Relaxed structures: R-3m Sb(0001) on I4/mcm TiSb2(110)

7 cells of Sb(0001) on 4 of TiSb2(110), with [5-4-10] along [1-1-1]; the film is strained by +1.0% and −4.8% in the plane and +2.7% along its normal. The learned potential PET-MAD placed the film on the substrate, for up to three pairs of terminations. DFT then relaxed up to 6 Å on each side of the interface, with the rest of the substrate held and the rest of the film rigid, and the same atoms of each slab alone.

The interface (Sb104Ti24), relaxed in r2SCAN+rVV10:
128
Lattice="11.0742 0 0 -5.0312 9.8653 0 0 0 40.96" pbc="T T F"
Sb 4.809 0.448 6.536
Sb 10.347 0.448 6.536
Sb 2.224 2.032 6.538
Sb 7.762 2.032 6.538
Sb 2.294 5.381 6.536
Sb 7.831 5.381 6.536
Sb -0.291 6.965 6.538
Sb 5.246 6.965 6.538
Sb -0.494 3.709 7.827
Sb 5.043 3.709 7.827
Sb -3.009 8.642 7.827
Sb 2.528 8.642 7.827
Ti 0.753 1.233 8.913
Ti 6.291 1.233 8.913
Ti 2.268 3.698 8.913
Ti 7.805 3.698 8.913
Ti -1.762 6.166 8.913
Ti 3.775 6.166 8.913
Ti -0.248 8.631 8.913
Ti 5.289 8.631 8.913
Sb 3.525 1.234 9.754
Sb 9.062 1.234 9.754
Sb 1.009 6.167 9.754
Sb 6.546 6.167 9.754
Sb 0.721 2.95 11.241
Sb 6.258 2.95 11.241
Sb -1.726 4.449 11.241
Sb 3.812 4.449 11.241
Sb -1.795 7.883 11.241
Sb 3.742 7.883 11.241
Sb -4.241 9.381 11.241
Sb 1.296 9.381 11.241
Sb 3.524 1.233 12.675
Sb 9.061 1.233 12.675
Sb 1.008 6.166 12.675
Sb 6.545 6.166 12.675
Ti 0.755 1.233 13.602
Ti 6.293 1.233 13.602
Ti 2.266 3.7 13.602
Ti 7.803 3.7 13.602
Ti -1.76 6.166 13.602
Ti 3.777 6.166 13.602
Ti -0.249 8.632 13.602
Ti 5.288 8.632 13.602
Sb -0.496 3.707 14.51
Sb 5.043 3.7 14.548
Sb -3.013 8.641 14.55
Sb 2.515 8.643 14.457
Sb 10.283 0.485 15.927
Sb 7.832 1.974 15.945
Sb 4.774 0.513 15.983
Sb 2.337 1.994 15.961
Sb 2.232 5.423 15.964
Sb 7.762 5.431 15.953
Sb -0.243 6.903 15.951
Sb 5.307 6.899 15.966
Sb 2.46 8.601 17.315
Sb -0.457 3.704 17.434
Sb 5.066 3.71 17.469
Sb -3.033 8.657 17.486
Ti 0.793 1.202 18.23
Ti 5.211 8.657 18.229
Ti 2.318 3.716 18.293
Ti 7.8 3.743 18.32
Ti -1.78 6.231 18.308
Ti 3.758 6.212 18.327
Ti -0.267 8.63 18.259
Ti 6.435 1.208 18.385
Sb 9.256 1.399 19.122
Sb 0.894 6.091 19.188
Sb 6.505 6.278 19.291
Sb 3.678 1.322 19.366
Sb 3.028 8.689 20.36
Sb -1.711 4.569 20.539
Sb 6.733 2.625 20.8
Sb 3.192 4.539 20.772
Sb 0.692 0.809 21.036
Sb -1.097 8.187 20.972
Sb 1.567 6.66 21.919
Sb 6.231 6.651 22.078
Sb 3.337 0.792 22.213
Sb 0.008 3.307 22.389
Sb 4.7 9.384 22.636
Sb 5.19 4.053 22.699
Sb -2.16 6.242 22.88
Sb 8.488 2.117 23.071
Sb 6.485 0.131 25.338
Sb 7.492 4.345 25.332
Sb -2.599 8.575 25.349
Sb -0.549 1.489 25.413
Sb 3.417 2.931 25.379
Sb 0.441 5.748 25.375
Sb 4.441 7.159 25.369
Sb 1.814 1.072 26.922
Sb 5.842 2.481 26.922
Sb -1.205 3.89 26.922
Sb 2.822 5.3 26.922
Sb 6.849 6.709 26.922
Sb -0.197 8.118 26.922
Sb 3.83 9.528 26.922
Sb 4.133 0.593 29.245
Sb 8.16 2.002 29.245
Sb 1.113 3.411 29.245
Sb 5.141 4.821 29.245
Sb -1.906 6.23 29.245
Sb 2.121 7.639 29.245
Sb 6.148 9.049 29.245
Sb 6.531 0.143 30.78
Sb -0.516 1.553 30.78
Sb 3.511 2.962 30.78
Sb 7.539 4.371 30.78
Sb 0.492 5.781 30.78
Sb 4.519 7.19 30.78
Sb -2.528 8.599 30.78
Sb 1.917 1.135 33.165
Sb 5.944 2.544 33.165
Sb -1.103 3.953 33.165
Sb 2.925 5.362 33.165
Sb 6.952 6.772 33.165
Sb -0.095 8.181 33.165
Sb 3.933 9.591 33.165
Sb 4.305 0.681 34.702
Sb 8.332 2.091 34.702
Sb 1.285 3.5 34.702
Sb 5.313 4.909 34.702
Sb -1.734 6.319 34.702
Sb 2.293 7.728 34.702
Sb 6.321 9.137 34.702

The strained slab of R-3m Sb(0001) alone (Sb56), relaxed in r2SCAN+rVV10:
56
Lattice="11.0742 0 0 -5.0312 9.8653 0 0 0 26.88" pbc="T T F"
Sb 1.479 1.018 6.82
Sb 5.509 2.428 6.819
Sb -1.539 3.838 6.82
Sb 2.487 5.247 6.819
Sb 6.515 6.654 6.82
Sb -0.531 8.066 6.818
Sb 3.498 9.474 6.818
Sb 3.869 0.568 8.359
Sb 7.897 1.976 8.36
Sb 0.851 3.387 8.36
Sb 4.875 4.796 8.36
Sb -2.169 6.206 8.36
Sb 1.859 7.614 8.36
Sb 5.886 9.023 8.361
Sb 6.296 0.138 10.749
Sb -0.753 1.547 10.749
Sb 3.275 2.956 10.749
Sb 7.303 4.366 10.748
Sb 0.256 5.774 10.749
Sb 4.283 7.184 10.75
Sb -2.764 8.595 10.751
Sb 1.642 1.096 12.281
Sb 5.669 2.506 12.281
Sb -1.378 3.915 12.281
Sb 2.65 5.324 12.281
Sb 6.677 6.734 12.281
Sb -0.37 8.143 12.281
Sb 3.658 9.552 12.281
Sb 3.96 0.617 14.605
Sb 7.988 2.027 14.605
Sb 0.941 3.436 14.605
Sb 4.968 4.845 14.605
Sb -2.079 6.255 14.605
Sb 1.949 7.664 14.605
Sb 5.976 9.073 14.605
Sb 6.358 0.168 16.14
Sb -0.688 1.577 16.14
Sb 3.339 2.986 16.14
Sb 7.366 4.396 16.14
Sb 0.319 5.805 16.14
Sb 4.347 7.215 16.14
Sb -2.7 8.624 16.14
Sb 1.744 1.159 18.524
Sb 5.772 2.568 18.524
Sb -1.275 3.978 18.524
Sb 2.752 5.387 18.524
Sb 6.78 6.796 18.524
Sb -0.267 8.206 18.524
Sb 3.76 9.615 18.524
Sb 4.133 0.706 20.062
Sb 8.16 2.115 20.062
Sb 1.113 3.524 20.062
Sb 5.141 4.934 20.062
Sb -1.906 6.343 20.062
Sb 2.121 7.752 20.062
Sb 6.148 9.162 20.062

The interface (Sb104Ti24), relaxed in r2SCAN+rVV10:
128
Lattice="11.0742 0 0 -5.0312 9.8653 0 0 0 43.2" pbc="T T F"
Sb 3.518 1.229 7.127
Sb 9.055 1.229 7.127
Sb 1.003 6.162 7.127
Sb 6.54 6.162 7.127
Ti 0.752 1.236 8.158
Ti 6.289 1.236 8.158
Ti 2.267 3.7 8.156
Ti 7.804 3.7 8.156
Ti -1.763 6.169 8.158
Ti 3.774 6.169 8.158
Ti -0.249 8.633 8.156
Ti 5.288 8.633 8.156
Sb -0.501 3.705 8.657
Sb 5.036 3.705 8.657
Sb -3.017 8.638 8.657
Sb 2.521 8.638 8.657
Sb 4.738 0.496 10.426
Sb 10.275 0.496 10.426
Sb 2.312 1.982 10.425
Sb 7.849 1.982 10.425
Sb 2.222 5.428 10.426
Sb 7.759 5.428 10.426
Sb -0.204 6.915 10.425
Sb 5.333 6.915 10.425
Sb -0.501 3.702 11.805
Sb 5.036 3.702 11.805
Sb -3.017 8.635 11.805
Sb 2.52 8.635 11.805
Ti 0.755 1.233 12.748
Ti 6.293 1.233 12.748
Ti 2.266 3.7 12.748
Ti 7.803 3.7 12.748
Ti -1.76 6.166 12.748
Ti 3.777 6.166 12.748
Ti -0.249 8.632 12.748
Ti 5.288 8.632 12.748
Sb 3.524 1.233 13.675
Sb 9.061 1.233 13.675
Sb 1.008 6.166 13.675
Sb 6.545 6.166 13.675
Sb 0.72 2.96 15.105
Sb 6.267 2.951 15.124
Sb -1.734 4.443 15.114
Sb 3.819 4.448 15.117
Sb -1.788 7.887 15.094
Sb 3.728 7.865 15.097
Sb -4.233 9.387 15.083
Sb 1.294 9.388 15.106
Sb 3.52 1.24 16.617
Sb 9.047 1.231 16.617
Sb 1.022 6.175 16.616
Sb 6.553 6.15 16.607
Ti 0.723 1.233 17.419
Ti -1.74 6.191 17.43
Ti 5.29 8.615 17.381
Ti -0.243 8.655 17.449
Ti 6.285 1.232 17.474
Ti 2.268 3.689 17.457
Ti 7.813 3.701 17.502
Ti 3.792 6.16 17.467
Sb -0.471 3.752 18.436
Sb 2.529 8.612 18.45
Sb -3.02 8.671 18.391
Sb 5.044 3.691 18.494
Sb 10.236 0.344 19.748
Sb 4.716 0.499 19.844
Sb 2.101 1.974 19.816
Sb 2.294 5.358 19.832
Sb -0.228 7.006 19.817
Sb 5.421 6.971 19.771
Sb 7.763 1.977 19.87
Sb 7.989 5.466 19.855
Sb -2.701 8.204 22.634
Sb 7.346 3.929 22.739
Sb 1.357 9.611 22.676
Sb 3.393 2.609 22.838
Sb 0.326 5.309 22.816
Sb 4.278 6.783 22.793
Sb 10.402 1.211 22.854
Sb 6.738 6.363 24.233
Sb -0.325 7.743 24.217
Sb 1.76 0.674 24.282
Sb 3.736 9.177 24.339
Sb 5.771 2.015 24.351
Sb -1.382 3.571 24.401
Sb 2.675 4.886 24.446
Sb 4.122 0.274 26.693
Sb 8.145 1.673 26.701
Sb 1.101 3.099 26.691
Sb 5.125 4.498 26.703
Sb -1.927 5.907 26.693
Sb 2.1 7.32 26.705
Sb 6.127 8.73 26.691
Sb -0.534 1.221 28.243
Sb 3.494 2.63 28.243
Sb 7.521 4.04 28.243
Sb 0.474 5.449 28.243
Sb 4.501 6.858 28.243
Sb -2.546 8.268 28.243
Sb 1.482 9.677 28.243
Sb 1.785 0.742 30.567
Sb 5.812 2.151 30.567
Sb -1.235 3.561 30.567
Sb 2.792 4.97 30.567
Sb 6.82 6.379 30.567
Sb -0.227 7.789 30.567
Sb 3.8 9.198 30.567
Sb 4.183 0.292 32.102
Sb 8.21 1.702 32.102
Sb 1.163 3.111 32.102
Sb 5.19 4.52 32.102
Sb -1.856 5.93 32.102
Sb 2.171 7.339 32.102
Sb 6.198 8.748 32.102
Sb -0.431 1.284 34.486
Sb 3.596 2.693 34.486
Sb 7.623 4.102 34.486
Sb 0.577 5.512 34.486
Sb 4.604 6.921 34.486
Sb -2.443 8.33 34.486
Sb 1.585 9.74 34.486
Sb 1.957 0.83 36.024
Sb 5.984 2.24 36.024
Sb -1.063 3.649 36.024
Sb 2.965 5.058 36.024
Sb 6.992 6.468 36.024
Sb -0.055 7.877 36.024
Sb 3.973 9.286 36.024
